Relaxed crystal structures

Ba2LuO3(O2) (P4/mmm), relaxed in r2SCAN:
{"group": "P4/mmm", "cell": {"a": 3.499, "c": 12.299}, "sites": [["Ba", "2g", 0, 0, 0.2434], ["Lu", "1c", 0.5, 0.5, 0], ["O", "1a", 0, 0, 0], ["O", "2g", 0, 0, 0.4475], ["O", "2h", 0.5, 0.5, 0.1736]]}

Ba2LuO3(O2) (Pmmn), relaxed in r2SCAN:
{"group": "Pmmn", "origin": 2, "cell": {"a": 4.427, "b": 4.267, "c": 14.149}, "sites": [["Ba", "2a", 0.25, 0.25, 0.9009], ["Ba", "2a", 0.25, 0.25, 0.6329], ["Lu", "2a", 0.25, 0.25, 0.2276], ["O", "2a", 0.25, 0.25, 0.0806], ["O", "2b", 0.25, 0.75, 0.2595], ["O", "2b", 0.25, 0.75, 0.7622], ["O", "4f", 0.4004, 0.25, 0.4336]]}

Ba2LuO3(O2) (P2/c), relaxed in r2SCAN:
{"group": "P2/c", "cell": {"a": 14.077, "b": 4.353, "c": 8.532, "beta": 89.9}, "sites": [["Ba", "2a", 0, 0, 0], ["Ba", "2f", 0.5, 0.5974, 0.25], ["Ba", "4g", 0.2875, 0.9339, -0.0015], ["Lu", "4g", 0.1576, 0.5006, 0.2491], ["O", "4g", 0.1219, 0.5096, -0.0007], ["O", "4g", 0.1314, 0.0008, 0.2498], ["O", "4g", 0.3092, 0.6081, 0.3175], ["O", "4g", 0.3122, 0.3985, 0.1821], ["O", "4g", 0.5236, 0.1195, 0.0486]]}

Ba2LuO3(O2) (C2/m), relaxed in r2SCAN:
{"group": "C2/m", "cell": {"a": 20.751, "b": 3.52, "c": 7.177, "beta": 100.98}, "sites": [["Ba", "4i", 0.171, 0, 0.0734], ["Ba", "4i", 0.5058, 0, 0.7354], ["Lu", "4i", 0.1917, 0, 0.5955], ["O", "4i", 0.3021, 0, 0.6151], ["O", "4i", 0.2912, 0, 0.1912], ["O", "4i", 0.0759, 0, 0.4982], ["O", "4i", 0.0957, 0, 0.7081], ["O", "4i", 0.0363, 0, 0.0325]]}

Ba2LuO3(O2) (P21/c), relaxed in r2SCAN:
{"group": "P2_1/a", "cell": {"a": 6.084, "b": 6.121, "c": 14.665, "beta": 88.25}, "sites": [["Ba", "4e", 0.7431, 0.0093, 0.0956], ["Ba", "4e", 0.7233, 1.0013, 0.357], ["Lu", "4e", 0.2338, 0.0015, 0.2203], ["O", "4e", 0.2438, 0.0341, 0.0772], ["O", "4e", 0.4812, 0.2496, 0.2481], ["O", "4e", 0.4823, 0.7494, 0.2372], ["O", "4e", 0.2973, 0.0927, 0.4519], ["O", "4e", 0.1991, 0.9633, 0.3919]]}

Ba2LuO3(O2) (P1), relaxed in r2SCAN:
{"group": "P1", "cell": {"a": 6.129, "b": 6.053, "c": 14.659, "alpha": 91.46, "beta": 90.72, "gamma": 92.17}, "sites": [["Ba", "1a", 0.5, 0, 0], ["Ba", "1a", 0.0069, 0.4869, 0.0039], ["Ba", "1a", 0.5024, 1.0238, 0.2809], ["Ba", "1a", 1.0105, 0.4916, 0.2835], ["Ba", "1a", -0.1146, -0.0393, 0.5038], ["Ba", "1a", 0.3615, 0.4009, 0.5257], ["Ba", "1a", 0.4829, -0.0166, 0.7333], ["Ba", "1a", 0.0015, 0.4646, 0.7408], ["Lu", "1a", 0.0018, -0.0059, 0.155], ["Lu", "1a", 0.5131, 0.512, 0.1456], ["Lu", "1a", -0.0062, -0.0215, 0.8701], ["Lu", "1a", 0.5042, 0.492, 0.8637], ["O", "1a", -0.0347, -0.0478, 0.0135], ["O", "1a", 0.5445, 0.5406, 0.0082], ["O", "1a", 0.2591, 0.2567, 0.1652], ["O", "1a", 0.7554, 0.2564, 0.1682], ["O", "1a", 0.2592, 0.751, 0.1733], ["O", "1a", 0.7538, 0.7516, 0.2016], ["O", "1a", 0.2497, 0.2328, 0.8703], ["O", "1a", 0.7507, 0.2367, 0.8625], ["O", "1a", 0.2477, 0.7349, 0.8623], ["O", "1a", 0.7485, 0.7378, 0.8296], ["O", "1a", 0.1698, 0.1566, 0.3918], ["O", "1a", 1.0244, 1.0291, 0.3331], ["O", "1a", 0.4365, -0.1392, 0.5346], ["O", "1a", 0.4775, 0.7891, 0.4466], ["O", "1a", -0.1056, 0.4349, 0.4699], ["O", "1a", 0.7218, 0.327, 0.4224], ["O", "1a", 0.1329, 0.1175, 0.6317], ["O", "1a", 1.0012, 0.9731, 0.6889], ["O", "1a", 0.6279, 0.3727, 0.6539], ["O", "1a", 0.443, 0.4735, 0.7015]]}

Ba2LuO3(O2) (C2/m), relaxed in r2SCAN:
{"group": "C2/m", "cell": {"a": 14.612, "b": 4.299, "c": 8.806, "beta": 109.03}, "sites": [["Ba", "4i", 0.3578, 0, 0.4478], ["Ba", "4i", 0.37, 0, 0.9078], ["Lu", "4i", 0.0019, 0, 0.7474], ["O", "2a", 0, 0, 0], ["O", "2c", 0, 0, 0.5], ["O", "4i", 0.155, 0, 0.3395], ["O", "4i", 0.1737, 0, 0.771], ["O", "4i", 0.1888, 0, 0.9316], ["O", "4i", 0.479, 0, 0.2356]]}

Ba2LuO3(O2) (P-1), relaxed in r2SCAN:
{"group": "P-1", "cell": {"a": 8.616, "b": 4.327, "c": 14.652, "alpha": 86.41, "beta": 90.21, "gamma": 90.14}, "sites": [["Ba", "1c", 0, 0.5, 0], ["Ba", "1e", 0.5, 0.5, 0], ["Ba", "2i", 0.0089, 0.4498, 0.2757], ["Ba", "2i", 0.4897, 0.4494, 0.2664], ["Ba", "2i", 0.2265, -0.1086, 0.5021], ["Lu", "2i", 0.2469, 0.9746, 0.1397], ["Lu", "2i", 0.7544, 0.9671, 0.1437], ["O", "2i", 0.2118, 0.0057, -0.0024], ["O", "2i", 0.0024, 0.9657, 0.1801], ["O", "2i", 0.5001, 0.9717, 0.1387], ["O", "2i", 0.2448, 0.4724, 0.1508], ["O", "2i", 0.7524, 0.4615, 0.1657], ["O", "2i", 0.269, 0.9524, 0.3183], ["O", "2i", 0.4179, 0.9232, 0.3698], ["O", "2i", 0.743, 0.9257, 0.3211], ["O", "2i", 0.7306, 0.6646, 0.3774], ["O", "2i", 0.0402, 0.4071, 0.4659]]}

Ba2LuO3(O2) (P2/c), relaxed in r2SCAN:
{"group": "P2/c", "cell": {"a": 14.722, "b": 8.841, "c": 8.453, "beta": 85.57}, "sites": [["Ba", "2e", 0, 0.012, 0.25], ["Ba", "2e", 0, 0.495, 0.25], ["Ba", "4g", 0.2729, 0.0113, 0.2241], ["Ba", "4g", 0.265, 0.4881, 0.2124], ["Ba", "4g", 0.4964, 0.2004, 1.0236], ["Lu", "4g", 0.1396, 0.2481, 0.9739], ["Lu", "4g", 0.1414, 0.7522, 0.989], ["O", "4g", 0.999, 0.2328, 0.9559], ["O", "4g", 0.1621, 0.0009, 0.9808], ["O", "4g", 0.1432, 0.4996, 0.98], ["O", "4g", 0.1418, 0.2478, 0.2317], ["O", "4g", 0.186, 0.7523, 0.2251], ["O", "4g", 0.3139, 0.2466, 0.983], ["O", "4g", 0.3648, 0.3717, 0.9359], ["O", "4g", 0.3261, 0.7457, 0.9314], ["O", "4g", 0.3831, 0.7201, 0.7859], ["O", "4g", 0.4503, -0.041, 0.2429]]}

Ba2LuO3(O2) (Pmn21), relaxed in r2SCAN:
{"group": "Pmn2_1", "cell": {"a": 4.29, "b": 14.553, "c": 4.346}, "sites": [["Ba", "2a", 0, 0.9034, 0.2487], ["Ba", "2a", 0, 0.6405, 0.25], ["Lu", "2a", 0, 0.2222, 0.2484], ["O", "2a", 0, 0.0776, 0.2475], ["O", "2a", 0, 0.2425, 0.7472], ["O", "2a", 0, 0.7531, 0.7453], ["O", "2a", 0, 0.3963, 0.2011], ["O", "2a", 0, 0.4543, 0.44]]}

Ba2LuO3(O2) (Cm), relaxed in r2SCAN:
{"group": "Cm", "cell": {"a": 14.428, "b": 4.357, "c": 4.35, "beta": 103.51}, "sites": [["Ba", "2a", 0, 0, 0], ["Ba", "2a", 0.269, 0, 0.159], ["Lu", "2a", 0.6241, 0, 0.5508], ["O", "2a", 0.147, 0, 0.5677], ["O", "2a", 0.4752, 0, 0.3542], ["O", "2a", 0.6469, 0, 0.0663], ["O", "2a", 0.8021, 0, 0.7249], ["O", "2a", 0.8557, 0, 0.5067]]}

Ba2LuO3(O2) (P-1), relaxed in r2SCAN:
{"group": "P-1", "cell": {"a": 4.291, "b": 4.35, "c": 29.912, "alpha": 93.86, "beta": 84.93, "gamma": 89.52}, "sites": [["O", "2i", 0.2606, 0.3312, 0.0245], ["O", "2i", 0.2079, 0.1121, 0.0534], ["Ba", "2i", 0.7162, 0.6776, 0.0714], ["O", "2i", 0.6864, 0.1997, 0.1256], ["O", "2i", 0.1838, 0.7006, 0.1284], ["Lu", "2i", 0.1798, 0.2057, 0.1365], ["O", "2i", 0.1336, 0.2357, 0.207], ["Ba", "2i", 0.6408, 0.7398, 0.2065], ["Lu", "2i", 0.0881, 0.2705, 0.2772], ["O", "2i", 0.5841, 0.2745, 0.2866], ["O", "2i", 0.0772, 0.7737, 0.2845], ["Ba", "2i", 0.5207, 0.7992, 0.3393], ["O", "2i", 0.068, 0.3078, 0.3658], ["O", "2i", 0.3158, 0.3285, 0.3976], ["Ba", "2i", 0.775, 0.3495, 0.445], ["O", "2i", 0.5947, 0.8703, 0.4883]]}

Ba2LuO3(O2) (P2), relaxed in r2SCAN:
{"group": "P2", "cell": {"a": 8.669, "b": 4.3, "c": 14.739, "beta": 88.81}, "sites": [["Ba", "1a", 0, 0.5, 0], ["Ba", "1c", 0.5, 0.5019, 0], ["Ba", "2e", -0.0021, 0.5105, 0.272], ["Ba", "2e", 0.4784, 0.505, 0.2656], ["Ba", "2e", 0.2083, 0.1128, 0.4937], ["Lu", "2e", 0.242, 0.0052, 0.1386], ["Lu", "2e", 0.7478, 0.9976, 0.1425], ["O", "2e", 0.2146, 0.0009, 0.9972], ["O", "2e", -0.0057, 0.0042, 0.1762], ["O", "2e", 0.4949, 0.001, 0.1383], ["O", "2e", 0.2382, 0.5057, 0.1498], ["O", "2e", 0.7453, 0.4961, 0.1672], ["O", "2e", 0.2559, 0.0363, 0.3147], ["O", "2e", 0.3987, 0.0012, 0.3684], ["O", "2e", 0.7342, 0.9566, 0.3301], ["O", "2e", 0.71, 0.6982, 0.3809], ["O", "2e", 0.0268, 0.6134, 0.4522]]}

Ba6Lu4O10(O2)3 (P-1), relaxed in r2SCAN:
{"group": "P-1", "cell": {"a": 4.269, "b": 4.374, "c": 23.225, "alpha": 90.32, "beta": 97.89, "gamma": 89.93}, "sites": [["O", "2i", 0.3366, 0.2804, 0.031], ["O", "2i", 0.1304, 0.2464, 0.0689], ["Ba", "2i", 0.6983, 0.7667, 0.0923], ["O", "2i", 0.7471, 0.2737, 0.1626], ["O", "2i", 0.2496, 0.7748, 0.1658], ["Lu", "2i", 0.2584, 0.275, 0.1765], ["O", "2i", 0.3257, 0.2766, 0.2675], ["Ba", "2i", 0.8254, 0.7813, 0.2668], ["Lu", "2i", 0.3934, 0.2762, 0.3581], ["O", "2i", 0.9048, 0.2655, 0.3732], ["O", "2i", 0.3981, 0.777, 0.3642], ["Ba", "2i", 0.9531, 0.7535, 0.4383], ["O", "2i", 0.4858, 0.3603, 0.4807]]}

Ba2LuO3(O2) (P-1), relaxed in r2SCAN:
{"group": "P-1", "cell": {"a": 4.337, "b": 6.684, "c": 19.043, "alpha": 80.46, "beta": 87.92, "gamma": 88.93}, "sites": [["Ba", "2i", -0.0067, 0.266, 0.3966], ["Ba", "2i", 0.2293, 0.765, 0.2408], ["Ba", "2i", 0.2764, 0.7011, 0.8082], ["Ba", "2i", 0.4104, 0.2543, 0.5842], ["Lu", "2i", 0.2411, 0.8516, 0.056], ["Lu", "2i", 0.2433, 0.3482, 0.0505], ["O", "2i", 0.0821, 0.922, 0.3531], ["O", "2i", 0.1239, 0.562, 0.4811], ["O", "2i", 0.1403, 0.9802, 0.6993], ["O", "2i", 0.2266, 0.5531, 0.1323], ["O", "2i", 0.2356, 0.0727, 0.1327], ["O", "2i", 0.2497, 0.4465, 0.7112], ["O", "2i", 0.2539, 0.135, 0.9728], ["O", "2i", 0.2541, 0.6404, 0.9709], ["O", "2i", 0.5385, 0.9212, 0.5307], ["O", "2i", 0.4842, 0.4364, 0.3226]]}

Ba2LuO3(O2) (P-1), relaxed in HSE06:
{"group": "P-1", "cell": {"a": 4.342, "b": 6.697, "c": 19.034, "alpha": 80.25, "beta": 88.02, "gamma": 88.58}, "sites": [["Ba", "2i", 0.0005, 0.2681, 0.3962], ["Ba", "2i", 0.221, 0.7663, 0.2415], ["Ba", "2i", 0.2752, 0.6976, 0.8073], ["Ba", "2i", 0.4117, 0.2519, 0.5834], ["Lu", "2i", 0.242, 0.8511, 0.0561], ["Lu", "2i", 0.2436, 0.3473, 0.051], ["O", "2i", 0.0803, 0.9238, 0.3537], ["O", "2i", 0.1208, 0.5624, 0.4816], ["O", "2i", 0.1371, 0.9771, 0.6982], ["O", "2i", 0.2279, 0.5518, 0.1335], ["O", "2i", 0.2365, 0.0711, 0.1335], ["O", "2i", 0.254, 0.4438, 0.7113], ["O", "2i", 0.2533, 0.1353, 0.9732], ["O", "2i", 0.2539, 0.6401, 0.9711], ["O", "2i", 0.5167, 0.9193, 0.5309], ["O", "2i", 0.487, 0.4409, 0.3229]]}

Ba2LuO3(O2) (P21/c), relaxed in HSE06:
{"group": "P2_1/a", "cell": {"a": 6.111, "b": 6.149, "c": 14.671, "beta": 88.37}, "sites": [["Ba", "4e", 0.7442, 0.0134, 0.0945], ["Ba", "4e", 0.7266, 0.0019, 0.3543], ["Lu", "4e", 0.2352, 0.0014, 0.2192], ["O", "4e", 0.2439, 0.0434, 0.0762], ["O", "4e", 0.4831, 0.2491, 0.2486], ["O", "4e", 0.4837, 0.7496, 0.2352], ["O", "4e", 0.2973, 0.0859, 0.452], ["O", "4e", 0.199, 0.96, 0.3937]]}
